Relaxed structures from a DFT study of these cases:
- (1-ethyl-1,4-cyclohexadiene)(ethylbenzene)ruthenium adsorbed on a full inhibitor layer of butanal (bound by butanal → C4H7O* + ½ H2; 5.6 per nm²) on bare TiN(100)
- the reaction [C4H7O]* + Ru(PhEt)(Et-chd) → [C4H7O]Ru(PhEt)* + Et-chd (Ru(PhEt)(Et-chd) = (1-ethyl-1,4-cyclohexadiene)(ethylbenzene)ruthenium) at a full inhibitor layer of butanal (bound by butanal → C4H7O* + ½ H2; 5.6 per nm²) on bare TiN(100)
- the reaction Ru(PhEt)(Et-chd) → Ru(PhEt)* + Et-chd* (Ru(PhEt)(Et-chd) = (1-ethyl-1,4-cyclohexadiene)(ethylbenzene)ruthenium) at a full inhibitor layer of butanal (bound by butanal → C4H7O* + ½ H2; 5.6 per nm²) on bare TiN(100)
- (1-ethyl-1,4-cyclohexadiene)(ethylbenzene)ruthenium adsorbed on a full inhibitor layer of butanal (bound by butanal → C4H7O* + ½ H2; 5.6 per nm²), less one molecule per cell, on bare TiN(100)
- the reaction [C4H7O]* + Ru(PhEt)(Et-chd) → [C4H7O]Ru(PhEt)* + Et-chd (Ru(PhEt)(Et-chd) = (1-ethyl-1,4-cyclohexadiene)(ethylbenzene)ruthenium) at a full inhibitor layer of butanal (bound by butanal → C4H7O* + ½ H2; 5.6 per nm²), less one molecule per cell, on bare TiN(100)
- the reaction Ru(PhEt)(Et-chd) → Ru(PhEt)* + Et-chd* (Ru(PhEt)(Et-chd) = (1-ethyl-1,4-cyclohexadiene)(ethylbenzene)ruthenium) at a full inhibitor layer of butanal (bound by butanal → C4H7O* + ½ H2; 5.6 per nm²), less one molecule per cell, on bare TiN(100)

They can include metastable forms and reference structures, such as a clean host or a free molecule. Learned potentials proposed many of the starting structures, and made any amorphous part.

A slab (C52H85N80O9RuTi80), relaxed in r2SCAN+rVV10 with the first 80 atoms held:
307
Lattice="13.3585 0 0 0 13.3585 0 0 0 32.5" pbc="T T F"
N 0 0 6
N 6.679 0 6
Ti 4.676 0.668 6
Ti 11.355 0.668 6
N 2.672 1.336 6
N 9.351 1.336 6
Ti 0.668 2.004 6
Ti 7.347 2.004 6
N 5.343 2.672 6
N 12.023 2.672 6
Ti 3.34 3.34 6
Ti 10.019 3.34 6
N 1.336 4.008 6
N 8.015 4.008 6
Ti 6.011 4.676 6
Ti 12.691 4.676 6
N 4.008 5.343 6
N 10.687 5.343 6
Ti 2.004 6.011 6
Ti 8.683 6.011 6
N 0 6.679 6
N 6.679 6.679 6
Ti 4.676 7.347 6
Ti 11.355 7.347 6
N 2.672 8.015 6
N 9.351 8.015 6
Ti 0.668 8.683 6
Ti 7.347 8.683 6
N 5.343 9.351 6
N 12.023 9.351 6
Ti 3.34 10.019 6
Ti 10.019 10.019 6
N 1.336 10.687 6
N 8.015 10.687 6
Ti 6.011 11.355 6
Ti 12.691 11.355 6
N 4.008 12.023 6
N 10.687 12.023 6
Ti 2.004 12.691 6
Ti 8.683 12.691 6
Ti 0 0 8.112
Ti 6.679 0 8.112
N 4.676 0.668 8.112
N 11.355 0.668 8.112
Ti 2.672 1.336 8.112
Ti 9.351 1.336 8.112
N 0.668 2.004 8.112
N 7.347 2.004 8.112
Ti 5.343 2.672 8.112
Ti 12.023 2.672 8.112
N 3.34 3.34 8.112
N 10.019 3.34 8.112
Ti 1.336 4.008 8.112
Ti 8.015 4.008 8.112
N 6.011 4.676 8.112
N 12.691 4.676 8.112
Ti 4.008 5.343 8.112
Ti 10.687 5.343 8.112
N 2.004 6.011 8.112
N 8.683 6.011 8.112
Ti 0 6.679 8.112
Ti 6.679 6.679 8.112
N 4.676 7.347 8.112
N 11.355 7.347 8.112
Ti 2.672 8.015 8.112
Ti 9.351 8.015 8.112
N 0.668 8.683 8.112
N 7.347 8.683 8.112
Ti 5.343 9.351 8.112
Ti 12.023 9.351 8.112
N 3.34 10.019 8.112
N 10.019 10.019 8.112
Ti 1.336 10.687 8.112
Ti 8.015 10.687 8.112
N 6.011 11.355 8.112
N 12.691 11.355 8.112
Ti 4.008 12.023 8.112
Ti 10.687 12.023 8.112
N 2.004 12.691 8.112
N 8.683 12.691 8.112
Ti 4.672 0.65 10.217
Ti 11.364 0.672 10.224
N 2.674 1.337 10.225
N 9.353 1.333 10.247
Ti 0.661 1.974 10.212
Ti 7.353 2.026 10.217
N 5.343 2.667 10.241
N 12.022 2.675 10.228
Ti 3.357 3.358 10.2
Ti 10.009 3.352 10.221
N 1.33 4.008 10.237
Ti 6.014 4.674 10.246
Ti 12.662 4.689 10.213
Ti 2.036 6.022 10.235
Ti 8.704 6 10.236
N 0.002 6.681 10.24
Ti 4.674 7.341 10.236
Ti 11.338 7.362 10.233
Ti 0.65 8.687 10.226
Ti 7.353 8.705 10.243
Ti 3.368 10.017 10.228
Ti 10.025 10 10.228
N 1.339 10.681 10.233
Ti 6.005 11.332 10.219
Ti 12.683 11.36 10.223
N 10.682 12.021 10.238
Ti 2 12.683 10.215
Ti 8.677 12.671 10.22
N 6.68 13.357 10.234
N 8.013 4.011 10.273
N 4.016 5.345 10.268
N 10.689 5.35 10.267
N 6.69 6.683 10.273
N 2.671 8.022 10.253
N 9.343 8.013 10.275
N 5.349 9.341 10.277
N 12.023 9.353 10.273
N 8.017 10.687 10.271
N 4.008 12.022 10.26
N -0.001 13.352 10.263
Ti 6.671 0.005 12.207
Ti 2.664 1.329 12.203
Ti 12.054 2.663 12.222
Ti 1.343 4.017 12.225
Ti 0.009 6.686 12.222
Ti 1.326 10.691 12.208
Ti 10.692 12.036 12.224
N 4.674 0.676 12.316
N 11.348 0.672 12.334
Ti 9.348 1.333 12.307
N 0.677 2.006 12.317
N 7.324 1.979 12.292
Ti 5.322 2.674 12.297
N 3.309 3.318 12.259
N 10.05 3.337 12.284
N 6.038 4.672 12.34
N 12.711 4.672 12.309
N 8.682 5.984 12.295
Ti 6.678 6.663 12.311
N 4.681 7.315 12.31
N 11.369 7.354 12.329
Ti 2.683 7.996 12.329
N 0.676 8.689 12.339
N 7.328 8.701 12.304
N 3.323 10.042 12.273
N 10.025 10.035 12.308
N 6.004 11.366 12.321
N 12.696 11.369 12.324
N 2.001 12.69 12.304
N 8.686 12.708 12.313
N 1.996 6.005 12.378
Ti 13.35 0.007 12.521
Ti 8.019 3.983 12.455
Ti 3.991 5.326 12.453
Ti 10.698 5.325 12.534
Ti 9.376 8.025 12.462
Ti 5.35 9.357 12.462
Ti 4.003 12.043 12.518
Ti 12.035 9.362 12.588
Ti 8.013 10.712 12.554
O 9.114 7.959 14.317
O 0.046 0.14 14.397
O 8.225 3.569 14.369
O 4.071 4.897 14.353
O 10.751 5.353 14.373
O 4.971 9.207 14.36
O 12.013 9.451 14.407
O 7.954 10.855 14.382
O 3.895 12.138 14.373
H 7.986 0.911 14.678
H 12.159 2.481 14.65
C 4.882 3.926 14.746
C 3.722 9.08 14.738
C 8.977 1.33 14.814
C 9.123 2.689 14.758
H 0.112 4.9 14.757
H 3.468 6.97 14.797
C 2.98 7.938 14.837
H 3.511 2.315 14.864
C 4.556 2.62 14.933
H 5.917 4.218 14.945
H 7.775 5.709 14.933
H 0.967 7.233 15.047
C 7.972 7.814 14.967
H 3.22 10.018 14.988
H 10.997 0.64 15.138
H 10.086 3.123 15.051
H 1.685 4.138 15.134
H 1.968 12.271 15.083
H 5.384 0.664 15.157
H 6.542 1.998 15.238
C 7.307 6.657 15.19
H 1.131 8.958 15.241
H 9.763 12.753 15.216
C 0.264 1.104 15.284
C 12.988 2.283 15.339
H 11.666 6.937 15.301
H 7.552 8.74 15.357
H 6.255 11.467 15.358
C 3.024 12.282 15.374
C 9.984 0.433 15.487
C 5.547 1.676 15.545
C 11.006 6.08 15.46
C 1.618 8.006 15.473
C 7.297 11.166 15.501
C 0.74 4.499 15.559
C 11.549 9.634 15.644
H 5.266 6.2 15.711
H 10.578 9.17 15.827
H 1.045 0.885 16.019
C 6.151 6.663 16.149
H 0.984 5.322 16.231
C 13.354 3.376 16.281
H 13.172 10.753 16.345
H 5.873 7.7 16.356
C 12.21 10.306 16.594
H 12.457 3.797 16.75
C 10.489 5.828 16.668
C 7.853 11.063 16.716
C 3.396 12.425 16.652
H 9.806 4.989 16.783
H 8.887 10.728 16.774
H 4.461 12.44 16.866
C 9.94 0.577 17.009
C 1.7 7.822 16.986
C 5.514 1.657 17.073
H 0.619 2.973 17.085
H 2.338 6.974 17.245
H 10.206 1.596 17.3
H 6.817 4.914 17.258
H 8.939 0.363 17.39
H 3.51 4.651 17.395
H 0.713 7.667 17.429
H 2.141 8.714 17.442
H 6.214 0.913 17.463
H 4.519 1.426 17.457
H 5.8 2.635 17.465
C 6.497 5.942 17.453
H 1.436 12.387 17.494
H 10.643 13.251 17.486
H 2.805 3.049 17.628
H 11.426 7.506 17.555
H 6.163 11.778 17.792
C 2.469 12.565 17.812
C 10.785 6.673 17.861
H 7.318 6.447 17.97
C 11.709 10.461 17.993
C 7.118 11.285 17.995
C 3.071 3.99 18.148
H 5.632 5.904 18.12
H 10.723 9.994 18.083
H 2.499 0.237 18.195
H 9.854 7.122 18.235
H 6.225 9.314 18.154
H 11.57 11.524 18.221
H 1.348 5.446 18.369
H 2.785 10.58 18.641
H 7.688 11.961 18.643
H 12.413 5.49 18.675
C 6.859 9.976 18.748
C 1.924 4.673 18.862
H 12.735 8.789 18.935
H 7.796 9.447 18.943
H 0.305 10.286 18.927
C 11.451 5.895 18.997
C 12.659 9.872 19.04
C 2.844 11.623 18.958
H 5.079 3.907 19.193
C 4.005 3.823 19.328
H 10.829 5.053 19.313
H 3.547 8.069 19.326
H 3.87 11.81 19.286
H 1.855 1.898 19.72
H 6.367 10.159 19.706
H 2.187 11.759 19.819
H 11.622 6.531 19.87
C 1.415 4.045 20.023
H 5.141 1.005 20.088
H 12.314 10.094 20.052
H 5.613 7.009 20.249
C 3.509 7.504 20.248
C 2.05 2.733 20.418
H 0.441 4.321 20.414
C 3.498 3.183 20.491
H 1.365 7.743 20.528
Ru 3.075 5.308 20.561
C 4.67 6.918 20.776
C 2.277 7.327 20.942
H 3.74 0.491 21.028
C 4.675 1.055 21.075
H 1.706 2.414 21.406
C 4.416 2.512 21.473
H 5.365 3.056 21.524
H 5.331 0.554 21.791
C 4.592 6.119 21.943
C 2.231 6.638 22.18
H 5.48 5.609 22.298
H 3.975 2.54 22.476
C 3.376 5.99 22.689
H 1.281 6.539 22.69
H 1.816 3.832 23.444
H 4.207 4.519 23.959
C 3.373 5.226 23.985
C 2.08 4.479 24.283
H 1.245 5.16 24.455
H 3.593 5.922 24.805
H 2.187 3.865 25.177

A slab (C36H63N80O9Ti80), relaxed in r2SCAN+rVV10 with the first 80 atoms held:
268
Lattice="13.3585 0 0 0 13.3585 0 0 0 27.5" pbc="T T F"
N 0 0 6
N 6.679 0 6
Ti 4.676 0.668 6
Ti 11.355 0.668 6
N 2.672 1.336 6
N 9.351 1.336 6
Ti 0.668 2.004 6
Ti 7.347 2.004 6
N 5.343 2.672 6
N 12.023 2.672 6
Ti 3.34 3.34 6
Ti 10.019 3.34 6
N 1.336 4.008 6
N 8.015 4.008 6
Ti 6.011 4.676 6
Ti 12.691 4.676 6
N 4.008 5.343 6
N 10.687 5.343 6
Ti 2.004 6.011 6
Ti 8.683 6.011 6
N 0 6.679 6
N 6.679 6.679 6
Ti 4.676 7.347 6
Ti 11.355 7.347 6
N 2.672 8.015 6
N 9.351 8.015 6
Ti 0.668 8.683 6
Ti 7.347 8.683 6
N 5.343 9.351 6
N 12.023 9.351 6
Ti 3.34 10.019 6
Ti 10.019 10.019 6
N 1.336 10.687 6
N 8.015 10.687 6
Ti 6.011 11.355 6
Ti 12.691 11.355 6
N 4.008 12.023 6
N 10.687 12.023 6
Ti 2.004 12.691 6
Ti 8.683 12.691 6
Ti 0 0 8.112
Ti 6.679 0 8.112
N 4.676 0.668 8.112
N 11.355 0.668 8.112
Ti 2.672 1.336 8.112
Ti 9.351 1.336 8.112
N 0.668 2.004 8.112
N 7.347 2.004 8.112
Ti 5.343 2.672 8.112
Ti 12.023 2.672 8.112
N 3.34 3.34 8.112
N 10.019 3.34 8.112
Ti 1.336 4.008 8.112
Ti 8.015 4.008 8.112
N 6.011 4.676 8.112
N 12.691 4.676 8.112
Ti 4.008 5.343 8.112
Ti 10.687 5.343 8.112
N 2.004 6.011 8.112
N 8.683 6.011 8.112
Ti 0 6.679 8.112
Ti 6.679 6.679 8.112
N 4.676 7.347 8.112
N 11.355 7.347 8.112
Ti 2.672 8.015 8.112
Ti 9.351 8.015 8.112
N 0.668 8.683 8.112
N 7.347 8.683 8.112
Ti 5.343 9.351 8.112
Ti 12.023 9.351 8.112
N 3.34 10.019 8.112
N 10.019 10.019 8.112
Ti 1.336 10.687 8.112
Ti 8.015 10.687 8.112
N 6.011 11.355 8.112
N 12.691 11.355 8.112
Ti 4.008 12.023 8.112
Ti 10.687 12.023 8.112
N 2.004 12.691 8.112
N 8.683 12.691 8.112
Ti 4.672 0.65 10.218
Ti 11.363 0.672 10.224
N 2.674 1.336 10.226
N 9.352 1.334 10.247
Ti 0.662 1.973 10.212
Ti 7.353 2.026 10.216
N 5.343 2.666 10.243
N 12.022 2.674 10.228
Ti 3.357 3.357 10.201
Ti 10.008 3.352 10.22
N 1.33 4.007 10.237
Ti 6.013 4.673 10.242
Ti 12.662 4.689 10.213
Ti 2.035 6.023 10.235
Ti 8.705 6.001 10.234
N 0.002 6.681 10.241
Ti 4.673 7.344 10.234
Ti 11.338 7.362 10.232
Ti 0.651 8.687 10.227
Ti 7.353 8.706 10.24
Ti 3.368 10.018 10.229
Ti 10.026 9.999 10.227
N 1.339 10.681 10.233
Ti 6.004 11.332 10.219
Ti 12.683 11.36 10.223
N 10.683 12.021 10.238
Ti 2.001 12.682 10.216
Ti 8.677 12.671 10.22
N 6.68 13.357 10.234
N 8.012 4.012 10.27
N 4.016 5.345 10.265
N 10.689 5.35 10.266
N 6.69 6.683 10.271
N 2.67 8.022 10.254
N 9.344 8.013 10.274
N 5.348 9.341 10.278
N 12.023 9.353 10.273
N 8.017 10.688 10.27
N 4.009 12.022 10.261
N -0.001 13.352 10.263
Ti 6.673 0.004 12.208
Ti 2.664 1.328 12.204
Ti 12.053 2.663 12.221
Ti 1.344 4.015 12.223
Ti 0.009 6.685 12.223
Ti 1.326 10.691 12.21
Ti 10.692 12.037 12.224
N 4.675 0.677 12.321
N 11.347 0.673 12.336
Ti 9.344 1.335 12.307
N 0.676 2.006 12.319
N 7.324 1.98 12.291
Ti 5.327 2.672 12.299
N 3.312 3.317 12.263
N 10.049 3.338 12.283
N 6.038 4.672 12.338
N 12.713 4.67 12.314
N 8.681 5.985 12.293
Ti 6.677 6.666 12.304
N 4.681 7.317 12.307
N 11.37 7.353 12.327
Ti 2.682 7.997 12.333
N 0.676 8.688 12.343
N 7.328 8.698 12.304
N 3.322 10.042 12.277
N 10.025 10.035 12.307
N 6.004 11.366 12.321
N 12.695 11.368 12.322
N 2.002 12.69 12.305
N 8.686 12.709 12.314
Ti 3.992 5.329 12.443
N 1.996 6.005 12.378
Ti 13.35 0.006 12.52
Ti 8.015 3.988 12.453
Ti 10.697 5.324 12.531
Ti 9.376 8.024 12.463
Ti 5.349 9.356 12.466
Ti 4.004 12.044 12.52
Ti 12.035 9.362 12.588
Ti 8.013 10.709 12.551
O 4.083 4.933 14.34
O 9.122 7.963 14.315
O 0.046 0.123 14.394
O 8.209 3.587 14.365
O 10.747 5.349 14.37
O 4.976 9.203 14.36
O 12.007 9.45 14.405
O 7.953 10.849 14.376
O 3.899 12.144 14.378
H 7.929 0.947 14.711
H 12.219 2.486 14.707
C 9.103 2.699 14.745
C 8.933 1.345 14.822
H 3.531 2.355 14.844
C 4.886 3.979 14.777
H 3.499 6.957 14.79
C 3.732 9.066 14.757
H 0.072 4.893 14.883
H 7.783 5.72 14.93
C 3.001 7.918 14.855
C 4.567 2.672 14.967
H 10.079 3.122 15.011
H 5.906 4.286 15.02
C 7.996 7.82 14.994
H 3.232 9.999 15.026
H 10.957 0.667 15.141
H 0.992 7.203 15.07
H 1.959 12.187 15.062
H 1.69 4.208 15.193
C 7.33 6.666 15.218
H 9.734 12.767 15.206
C 0.3 1.064 15.295
H 11.666 6.936 15.287
H 1.16 8.92 15.335
H 6.258 11.48 15.346
H 5.442 0.754 15.363
C 13.047 2.252 15.385
H 7.6 8.746 15.412
C 3.01 12.241 15.367
C 9.945 0.447 15.486
C 11.026 6.066 15.457
C 1.65 7.958 15.518
C 7.3 11.182 15.491
H 6.508 2.141 15.626
C 11.531 9.622 15.639
C 5.485 1.78 15.747
C 0.738 4.498 15.655
H 5.294 6.23 15.778
H 10.57 9.137 15.816
H 1.087 0.813 16.012
C 6.2 6.659 16.206
H 13.123 10.777 16.346
C 0.075 3.313 16.355
H 0.949 5.307 16.356
H 5.948 7.694 16.46
C 12.171 10.31 16.592
C 10.56 5.787 16.679
C 7.862 11.102 16.704
C 3.353 12.386 16.653
H 9.896 4.934 16.807
H 8.896 10.767 16.762
H 12.55 3.676 16.892
H 4.411 12.448 16.889
C 9.895 0.579 17.009
C 1.749 7.71 17.023
H 0.757 2.89 17.1
C 5.134 1.791 17.238
H 6.875 4.86 17.226
H 2.321 6.804 17.236
H 10.175 1.592 17.309
H 8.889 0.38 17.382
H 4.086 1.529 17.397
C 6.578 5.885 17.47
H 0.759 7.611 17.475
H 2.264 8.544 17.506
H 1.386 12.198 17.458
H 10.584 13.238 17.485
H 11.477 7.484 17.55
H 5.299 2.787 17.654
H 5.751 1.079 17.794
H 6.18 11.836 17.776
C 2.395 12.46 17.796
C 10.889 6.619 17.873
H 7.424 6.357 17.976
C 11.662 10.448 17.989
C 7.139 11.354 17.983
H 10.689 9.953 18.076
H 2.331 0.133 18.172
H 5.741 5.835 18.172
H 6.261 9.383 18.204
H 11.492 11.506 18.219
H 9.963 7.02 18.308
H 12.619 5.515 18.582
H 2.85 10.512 18.645
H 7.713 12.05 18.608
C 6.902 10.062 18.77
H 12.741 8.805 18.924
H 0.258 10.331 18.93
C 11.649 5.851 18.956
H 7.846 9.544 18.961
C 12.626 9.884 19.035
C 2.824 11.559 18.953
H 11.092 4.966 19.272
H 3.827 11.827 19.293
H 6.427 10.263 19.733
H 11.82 6.472 19.837
H 2.147 11.65 19.804
H 12.27 10.086 20.047

A slab (C36H63N80O9Ti80), relaxed in r2SCAN+rVV10 with the first 80 atoms held:
268
Lattice="13.3585 0 0 0 13.3585 0 0 0 27.5" pbc="T T F"
N 0 0 6
N 6.679 0 6
Ti 4.676 0.668 6
Ti 11.355 0.668 6
N 2.672 1.336 6
N 9.351 1.336 6
Ti 0.668 2.004 6
Ti 7.347 2.004 6
N 5.343 2.672 6
N 12.023 2.672 6
Ti 3.34 3.34 6
Ti 10.019 3.34 6
N 1.336 4.008 6
N 8.015 4.008 6
Ti 6.011 4.676 6
Ti 12.691 4.676 6
N 4.008 5.343 6
N 10.687 5.343 6
Ti 2.004 6.011 6
Ti 8.683 6.011 6
N 0 6.679 6
N 6.679 6.679 6
Ti 4.676 7.347 6
Ti 11.355 7.347 6
N 2.672 8.015 6
N 9.351 8.015 6
Ti 0.668 8.683 6
Ti 7.347 8.683 6
N 5.343 9.351 6
N 12.023 9.351 6
Ti 3.34 10.019 6
Ti 10.019 10.019 6
N 1.336 10.687 6
N 8.015 10.687 6
Ti 6.011 11.355 6
Ti 12.691 11.355 6
N 4.008 12.023 6
N 10.687 12.023 6
Ti 2.004 12.691 6
Ti 8.683 12.691 6
Ti 0 0 8.112
Ti 6.679 0 8.112
N 4.676 0.668 8.112
N 11.355 0.668 8.112
Ti 2.672 1.336 8.112
Ti 9.351 1.336 8.112
N 0.668 2.004 8.112
N 7.347 2.004 8.112
Ti 5.343 2.672 8.112
Ti 12.023 2.672 8.112
N 3.34 3.34 8.112
N 10.019 3.34 8.112
Ti 1.336 4.008 8.112
Ti 8.015 4.008 8.112
N 6.011 4.676 8.112
N 12.691 4.676 8.112
Ti 4.008 5.343 8.112
Ti 10.687 5.343 8.112
N 2.004 6.011 8.112
N 8.683 6.011 8.112
Ti 0 6.679 8.112
Ti 6.679 6.679 8.112
N 4.676 7.347 8.112
N 11.355 7.347 8.112
Ti 2.672 8.015 8.112
Ti 9.351 8.015 8.112
N 0.668 8.683 8.112
N 7.347 8.683 8.112
Ti 5.343 9.351 8.112
Ti 12.023 9.351 8.112
N 3.34 10.019 8.112
N 10.019 10.019 8.112
Ti 1.336 10.687 8.112
Ti 8.015 10.687 8.112
N 6.011 11.355 8.112
N 12.691 11.355 8.112
Ti 4.008 12.023 8.112
Ti 10.687 12.023 8.112
N 2.004 12.691 8.112
N 8.683 12.691 8.112
Ti 4.67 0.646 10.218
Ti 11.363 0.667 10.224
N 2.674 1.337 10.224
N 9.351 1.333 10.247
Ti 0.66 1.967 10.212
Ti 7.351 2.024 10.215
N 5.344 2.666 10.242
N 12.021 2.676 10.229
Ti 3.362 3.356 10.195
Ti 10.004 3.352 10.215
N 1.329 4.006 10.231
Ti 6.015 4.675 10.241
Ti 12.661 4.699 10.212
Ti 2.032 6.026 10.233
Ti 8.707 6.003 10.232
N 0.003 6.682 10.24
Ti 4.673 7.343 10.234
Ti 11.344 7.359 10.234
Ti 0.65 8.681 10.232
Ti 7.353 8.706 10.24
Ti 3.367 10.021 10.227
Ti 10.026 10 10.23
N 1.338 10.68 10.236
Ti 6.007 11.332 10.219
Ti 12.685 11.365 10.227
N 10.683 12.019 10.239
Ti 1.999 12.684 10.218
Ti 8.678 12.671 10.222
N 6.68 13.356 10.234
N 8.011 4.012 10.269
N 4.016 5.345 10.263
N 10.689 5.35 10.269
N 6.69 6.683 10.271
N 2.671 8.023 10.252
N 9.345 8.013 10.274
N 5.348 9.341 10.276
N 12.024 9.354 10.272
N 8.018 10.687 10.272
N 4.009 12.022 10.261
N -0.001 13.352 10.265
Ti 6.671 0.004 12.207
Ti 2.669 1.328 12.202
Ti 12.036 2.669 12.207
Ti 1.347 4.013 12.201
Ti 0.017 6.676 12.246
Ti 1.326 10.697 12.215
Ti 10.695 12.041 12.225
N 4.673 0.676 12.323
N 11.348 0.679 12.343
Ti 9.34 1.335 12.307
N 0.674 2.015 12.339
N 7.323 1.979 12.291
Ti 5.328 2.674 12.296
N 3.312 3.317 12.255
N 10.046 3.337 12.273
N 6.035 4.672 12.337
N 12.716 4.664 12.325
N 8.682 5.985 12.294
Ti 6.676 6.663 12.304
N 4.68 7.314 12.307
N 11.365 7.349 12.32
Ti 2.678 7.995 12.327
N 0.679 8.691 12.342
N 7.327 8.702 12.301
N 3.322 10.043 12.266
N 10.028 10.036 12.319
N 6.009 11.365 12.319
N 12.696 11.372 12.33
N 2.001 12.694 12.31
N 8.685 12.707 12.322
Ti 8.015 3.993 12.443
Ti 3.992 5.328 12.441
N 2.003 6 12.363
Ti -0.001 0.012 12.546
Ti 10.697 5.331 12.549
Ti 9.376 8.021 12.464
Ti 5.346 9.359 12.461
Ti 4.003 12.043 12.541
Ti 12.034 9.353 12.565
Ti 8.014 10.711 12.556
O 4.064 4.918 14.34
O 9.101 7.93 14.313
O 4.94 9.202 14.339
O 0.046 0.141 14.409
O 8.194 3.597 14.356
O 10.763 5.299 14.37
O 11.995 9.393 14.399
O 7.959 10.818 14.398
O 3.935 12.096 14.374
H 0.051 7.187 14.469
H 7.937 0.939 14.749
C 9.092 2.713 14.727
C 3.689 9.053 14.722
C 8.935 1.36 14.83
H 3.506 2.35 14.839
C 4.868 3.962 14.771
H 3.533 6.942 14.839
H 0.404 2.096 14.935
C 7.928 7.795 14.917
C 3.004 7.887 14.899
H 3.159 9.984 14.929
C 4.546 2.657 14.961
H 10.077 3.13 14.958
H 5.892 4.266 15.006
H 7.827 5.688 15.083
H 1.156 5.887 15.055
H 9.971 12.862 15.12
H 7.438 8.732 15.17
H 5.457 0.745 15.306
H 10.974 0.93 15.336
C 0.25 1.081 15.327
C 7.321 6.636 15.252
C 0.684 6.841 15.302
H 10.432 10.382 15.288
H 6.551 11.985 15.338
C 9.975 0.525 15.522
C 11.389 9.888 15.478
C 7.333 11.236 15.499
C 3.366 12.397 15.54
H 2.627 13.202 15.513
C 10.885 5.723 15.624
H 1.255 8.898 15.605
C 5.458 1.754 15.735
H 6.475 2.145 15.666
C 1.711 7.905 15.67
H 5.28 6.172 15.785
H 10.679 6.787 15.763
H 13.338 6.668 16.115
C 6.153 6.677 16.197
H 5.857 7.719 16.345
H 11.443 3.882 16.468
C 0.293 0.864 16.648
C 11.243 4.937 16.648
H 4.383 10.951 16.643
H 1.962 7.759 16.73
C 11.892 9.783 16.715
C 7.582 10.751 16.724
C 3.653 11.755 16.68
H 12.828 9.245 16.848
H 8.339 9.976 16.827
C 9.714 0.472 17.027
H 0.129 13.208 17.01
H 0.625 2.907 17.133
H 8.734 0.033 17.228
C 5.044 1.678 17.206
H 4.012 1.337 17.306
H 9.724 1.482 17.445
H 6.854 5.006 17.4
C 6.512 6.036 17.538
H 10.471 13.234 17.541
C 0.547 1.943 17.648
H 10.335 10.889 17.645
H 5.124 2.664 17.67
H 1.242 10.794 17.685
H 5.681 0.983 17.759
H 6.268 12.071 17.754
C 11.247 10.358 17.93
H 2.424 12.978 17.905
C 11.379 5.449 18.043
H 11.352 6.543 18.027
H 7.319 6.587 18.027
C 6.831 11.154 17.952
C 2.988 12.045 17.982
H 1.517 1.781 18.138
H 5.651 6.018 18.211
H 6.078 10.386 18.182
H 11.853 2.232 18.286
H 12.361 5.167 18.445
C 2.048 10.915 18.413
H 11.914 11.108 18.378
H 2.583 9.964 18.476
H 9.306 5.25 18.636
H 10.188 8.591 18.615
C 12.825 2.007 18.727
H 3.746 12.198 18.759
H 10.285 3.834 19.011
C 10.289 4.926 18.982
C 10.929 9.301 18.989
H 8.473 12.092 19.038
H 12.736 1.048 19.243
C 7.716 11.32 19.185
H 11.826 8.736 19.254
H 8.235 10.387 19.41
H 1.603 11.118 19.39
H 13.049 2.772 19.473
H 10.539 9.756 19.901
H 10.435 5.289 20.001
H 7.121 11.59 20.059
